Relaxed surfaces of Mo3Al2C (P4132)

Miller indices refer to the conventional cell with roughly a = 6.9 Å. A slab's termination, or an adsorbate's site, needn't be the most stable one. Unless it was free, the lattice is the bulk crystal's, which may come from another functional.

A (110) slab with O added as an adsorbate (Al16C8Mo24O), relaxed in RPBE with the first 24 atoms held:
49
Lattice="6.9104 0 0 0 9.7728 0 0 0 23.6003" pbc="T T F"
Al 4.778 0.117 6.175
Al 3.86 7.212 6.175
Mo 5.273 2.765 6.332
Mo 3.365 4.565 6.332
Al 2.725 1.861 6.542
Al 5.913 5.469 6.542
C 0.864 8.551 7.156
Mo 0.347 0.774 7.521
Mo 1.38 6.556 7.521
Mo 0.864 3.665 7.645
Mo 5.904 8.046 7.896
Mo 2.734 9.056 7.896
C 6.048 2.474 8.171
C 2.59 4.856 8.171
Mo 4.319 3.665 8.692
Mo 4.887 0.818 8.964
Mo 3.751 6.512 8.964
Al 2.262 1.728 9.231
Al 6.376 5.601 9.231
C 4.319 8.551 9.27
Al 0.461 0.032 10.017
Al 1.267 7.298 10.017
Mo 6.606 2.899 10.191
Mo 2.032 4.43 10.191
Mo 5.486 7.785 10.924
Mo 3.137 9.326 10.886
Al 3.908 2.413 11.086
Al 4.735 4.907 11.072
C 0.855 3.69 11.847
Al 2.931 6.596 11.809
Al 5.714 0.72 11.857
Mo 1.429 1.641 12.128
Mo 0.294 5.733 12.174
Mo 0.922 8.557 12.431
C 2.621 0.042 12.918
C 6.07 7.438 12.955
Mo 6.193 3.165 13.224
Mo 2.403 4.165 13.276
Mo 4.271 8.545 13.411
Mo 4.847 5.705 13.516
Mo 3.814 1.697 13.595
C 4.315 3.708 13.887
Al 2.413 6.74 14.389
Al 6.159 0.553 14.524
Mo 1.763 9.404 14.727
Al 1.328 2.26 14.933
Mo 6.73 7.569 14.878
Al 0.401 4.848 14.988
O 6.849 6.142 16.151

A (110) slab with O added as an adsorbate (Al16C8Mo24O), relaxed in RPBE with the first 24 atoms held:
49
Lattice="6.9104 0 0 0 9.7728 0 0 0 23.6003" pbc="T T F"
Al 4.778 0.117 6.175
Al 3.86 7.212 6.175
Mo 5.273 2.765 6.332
Mo 3.365 4.565 6.332
Al 2.725 1.861 6.542
Al 5.913 5.469 6.542
C 0.864 8.551 7.156
Mo 0.347 0.774 7.521
Mo 1.38 6.556 7.521
Mo 0.864 3.665 7.645
Mo 5.904 8.046 7.896
Mo 2.734 9.056 7.896
C 6.048 2.474 8.171
C 2.59 4.856 8.171
Mo 4.319 3.665 8.692
Mo 4.887 0.818 8.964
Mo 3.751 6.512 8.964
Al 2.262 1.728 9.231
Al 6.376 5.601 9.231
C 4.319 8.551 9.27
Al 0.461 0.032 10.017
Al 1.267 7.298 10.017
Mo 6.606 2.899 10.191
Mo 2.032 4.43 10.191
Mo 5.5 7.802 10.923
Mo 3.13 9.321 10.876
Al 3.927 2.406 11.082
Al 4.724 4.91 11.085
C 0.851 3.677 11.841
Al 2.925 6.602 11.848
Al 5.741 0.716 11.897
Mo 1.452 1.657 12.091
Mo 0.272 5.698 12.11
Mo 0.939 8.542 12.468
C 2.617 0.05 12.899
C 6.061 7.394 12.92
Mo 2.448 4.176 13.191
Mo 6.23 3.145 13.266
Mo 4.261 8.552 13.394
Mo 3.808 1.692 13.61
Mo 4.875 5.686 13.586
C 4.334 3.694 13.89
Al 2.421 6.77 14.491
Al 6.076 0.645 14.639
Mo 6.752 7.618 14.795
Mo 1.834 9.477 14.761
Al 1.392 2.378 14.91
Al 0.409 5.013 14.921
O 6.9 9.342 15.872
